Relaxed surfaces of KNaTa2O6 (Fm-3m)

Miller indices refer to the conventional cell with roughly a = 7.9 Å. A slab's termination, or an adsorbate's site, needn't be the most stable one. Unless it was free, the lattice is the bulk crystal's, which may come from another functional.

A (211) slab (7 K, 7 Na, 42 O and 14 Ta atoms), relaxed in r2SCAN:
70
Lattice="5.6114 0 0 0 13.7452 0 0 0 26.8992" pbc="T T F"
O 2.857 2.878 7.278
O 2.85 9.6 7.327
K 2.792 0.304 7.891
Na 3.161 7.402 7.916
O 5.204 6.924 8.73
O 0.138 0.352 8.806
Ta 2.86 3.591 8.891
Ta 2.793 10.496 8.863
O 4.178 11.71 9.123
O 1.587 4.93 9.205
O 1.213 11.435 9.162
O 4.532 4.249 9.414
O 2.52 2.196 10.115
Ta 0.006 5.843 10.113
Ta 0.013 12.83 10.066
K 0.003 9.184 10.168
O 2.907 9.161 10.172
Na 0.014 2.3 10.448
O 4.247 0.105 11.018
O 1.323 6.993 11.001
O 1.514 13.507 11.119
O 4.132 6.747 11.157
Ta 2.788 1.105 11.84
O 5.378 11.404 11.822
O 0.094 4.549 11.853
K 2.79 4.591 11.916
Ta 2.809 7.967 11.856
Na 2.867 11.552 12.103
O 1.336 2.179 12.64
O 4.117 2.35 12.566
O 1.493 9.32 12.564
O 4.251 9.013 12.68
O 2.886 0 13.45
K 5.59 0 13.45
O 2.54 6.873 13.45
Na 5.6 6.873 13.45
Ta 0.003 10.303 13.406
Ta 0.003 3.442 13.493
O 4.251 4.732 14.219
O 1.493 4.425 14.335
O 4.117 11.396 14.333
O 1.336 11.566 14.259
Na 2.867 2.193 14.796
Ta 2.809 5.778 15.043
O 0.094 9.196 15.046
K 2.79 9.154 14.983
O 5.378 2.341 15.078
Ta 2.788 12.64 15.059
O 4.132 6.998 15.743
O 1.514 0.238 15.78
O 1.323 6.752 15.898
O 4.247 13.64 15.881
Na 0.014 11.445 16.451
K 0.003 4.561 16.731
O 2.907 4.584 16.727
Ta 0.013 0.915 16.833
Ta 0.006 7.902 16.786
O 2.52 11.549 16.784
O 4.532 9.496 17.485
O 1.213 2.31 17.737
O 1.587 8.815 17.694
O 4.178 2.036 17.776
Ta 2.793 3.249 18.036
Ta 2.86 10.154 18.008
O 0.138 13.393 18.093
O 5.204 6.821 18.169
Na 3.161 6.343 18.983
K 2.792 13.441 19.009
O 2.85 4.145 19.572
O 2.857 10.867 19.622

A (211) slab (7 K, 7 Na, 42 O and 14 Ta atoms), relaxed in r2SCAN with the first 30 atoms held:
70
Lattice="5.6114 0 0 0 13.7452 0 0 0 26.0892" pbc="T T F"
O 1.403 4.582 11.02
O 4.209 4.582 11.02
O 1.403 11.454 11.02
O 4.209 11.454 11.02
O 0 2.291 11.83
Na 2.806 2.291 11.83
Ta 2.806 5.727 11.83
O 0 9.163 11.83
K 2.806 9.163 11.83
Ta 2.806 12.6 11.83
O 1.403 0 12.64
O 4.209 0 12.64
O 1.403 6.873 12.64
O 4.209 6.873 12.64
Ta 0 1.145 13.45
K 0 4.582 13.45
O 2.806 4.582 13.45
Ta 0 8.018 13.45
Na 0 11.454 13.45
O 2.806 11.454 13.45
O 1.403 2.291 14.26
O 4.209 2.291 14.26
O 1.403 9.163 14.26
O 4.209 9.163 14.26
O 0 0 15.069
K 2.806 0 15.069
Ta 2.806 3.436 15.069
O 0 6.873 15.069
Na 2.806 6.873 15.069
Ta 2.806 10.309 15.069
O 2.064 7.197 7.145
O 3.548 7.197 7.145
O 2.048 0.264 7.239
O 3.564 0.264 7.239
Na 0 6.415 7.22
K 2.806 4.683 8.348
Na 2.806 11.814 8.291
O 0 4.705 8.601
O 0 11.581 8.696
Ta 2.806 1.239 8.773
Ta 2.806 8.097 8.799
O 1.383 2.352 9.235
O 4.228 2.352 9.235
O 1.394 9.214 9.186
O 4.217 9.214 9.186
Ta 0 3.659 10.104
O 2.806 6.811 10.093
Ta 0 10.438 10.091
O 2.806 13.729 10.128
K 0 0.038 10.151
O 1.444 4.609 15.828
O 4.167 4.609 15.828
O 1.438 11.468 15.876
O 4.173 11.468 15.876
Na 0 2.255 16.522
K 0 9.051 16.721
Ta 0 5.45 16.816
Ta 0 12.389 16.835
O 2.806 2.435 16.855
O 2.806 9.318 16.899
O 1.311 13.646 17.799
O 4.3 13.646 17.799
O 1.294 6.679 17.87
O 4.317 6.679 17.87
Ta 2.806 7.704 17.863
Ta 2.806 0.94 17.966
O 0 4.136 18.048
O 0 11.199 18.176
Na 2.806 11.236 18.347
K 2.806 4.359 19.011

A (311) slab (5 K, 5 Na, 30 O and 10 Ta atoms), relaxed in r2SCAN with the first 16 atoms held:
50
Lattice="5.6114 0 0 -2.8057 9.3055 0 0 0 27.5236" pbc="T T F"
Ta 0 1.692 11.967
O 1.403 2.961 12.565
O 4.209 2.961 12.565
O 0 7.614 12.565
Na 2.806 7.614 12.565
Ta 2.806 4.23 13.164
O 0 0.846 13.762
K 2.806 0.846 13.762
O -1.403 5.499 13.762
O 1.403 5.499 13.762
Ta 0 6.768 14.36
Na 0 3.384 14.958
O 2.806 3.384 14.958
O -1.403 8.037 14.958
O 1.403 8.037 14.958
Ta 0 0 15.556
O 0.001 2.611 7.179
K 0 0.232 8.452
Ta 0 3.739 8.527
O 1.508 4.858 8.614
O 4.105 4.86 8.612
O 2.807 0.211 9.084
Ta 2.806 5.953 9.662
O -1.438 7.219 10.031
O 1.44 7.219 10.032
O -0.001 2.67 10.088
Na 2.807 2.3 10.403
Ta 0 8.563 10.621
O 2.807 5.002 11.224
O 1.382 0.466 11.336
O 4.232 0.465 11.336
K 0.001 5.178 11.484
K 2.784 5.812 16.079
O 0.032 5.967 16.111
O 1.47 1.109 16.173
O 4.271 1.289 16.166
Ta 2.786 2.442 16.904
Na 0.041 8.359 17.079
O 1.265 3.681 17.191
O 4.059 3.918 17.391
O 2.669 8.425 17.397
Ta 0.001 4.846 18.09
O 2.775 1.763 18.591
O -0.95 6.579 18.626
O 1.716 5.906 18.73
Ta 2.947 7.297 18.89
K -0.118 1.421 19.176
Na 2.504 3.813 19.71
O -0.013 3.989 19.671
O 2.793 8.307 20.327

A (100) slab (3 K, 3 Na, 18 O and 6 Ta atoms), relaxed in r2SCAN with the first 10 atoms held:
30
Lattice="5.6114 0 0 0 5.6114 0 0 0 25.4797" pbc="T T F"
Ta 2.806 0 11.748
O 1.403 1.403 11.748
O 4.209 1.403 11.748
Ta 0 2.806 11.748
O 1.403 4.209 11.748
O 4.209 4.209 11.748
Na 0 0 13.732
O 2.806 0 13.732
O 0 2.806 13.732
K 2.806 2.806 13.732
O 1.4 1.4 7.488
O 4.212 1.4 7.488
O 1.4 4.212 7.488
O 4.212 4.212 7.488
Ta 2.806 0 7.754
Ta 0 2.806 7.754
O 2.806 0 9.576
O 0 2.806 9.576
K 0 0 9.728
Na 2.806 2.806 10.103
O 1.408 1.408 15.755
O 4.204 1.408 15.755
O 1.408 4.204 15.755
O 4.204 4.204 15.755
Ta 2.806 0 15.976
Ta 0 2.806 15.976
Na 2.806 2.806 17.507
O 2.806 0 17.791
O 0 2.806 17.791
K 0 0 18.081

A (110) slab (4 K, 4 Na, 24 O and 8 Ta atoms), relaxed in r2SCAN with the first 16 atoms held:
40
Lattice="5.6114 0 0 0 7.9358 0 0 0 26.7829" pbc="T T F"
O 0 0 11.989
Na 2.806 0 11.989
Ta 0 1.984 11.989
O 0 3.968 11.989
K 2.806 3.968 11.989
Ta 0 5.952 11.989
O 1.403 1.984 13.391
O 4.209 1.984 13.391
O 1.403 5.952 13.391
O 4.209 5.952 13.391
K 0 0 14.794
O 2.806 0 14.794
Ta 2.806 1.984 14.794
Na 0 3.968 14.794
O 2.806 3.968 14.794
Ta 2.806 5.952 14.794
O 1.444 2.17 8.061
O 1.444 5.766 8.061
K 0.074 0 8.569
O 3.035 0 9.036
Na 0.047 3.968 8.96
O 3.188 3.968 9.203
Ta 2.732 1.995 9.291
Ta 2.732 5.94 9.291
O 4.574 1.976 10.369
O 4.574 5.96 10.369
O 1.698 1.901 10.81
O 1.698 6.035 10.81
O 4.503 2.067 15.973
O 4.503 5.869 15.973
O 1.769 1.992 16.414
O 1.769 5.944 16.414
Ta 5.538 1.972 17.492
Ta 5.538 5.963 17.492
O 0.382 0 17.58
O 0.229 3.968 17.747
Na 2.852 0 17.823
K 2.88 3.968 18.213
O 4.25 1.798 18.722
O 4.25 6.138 18.722
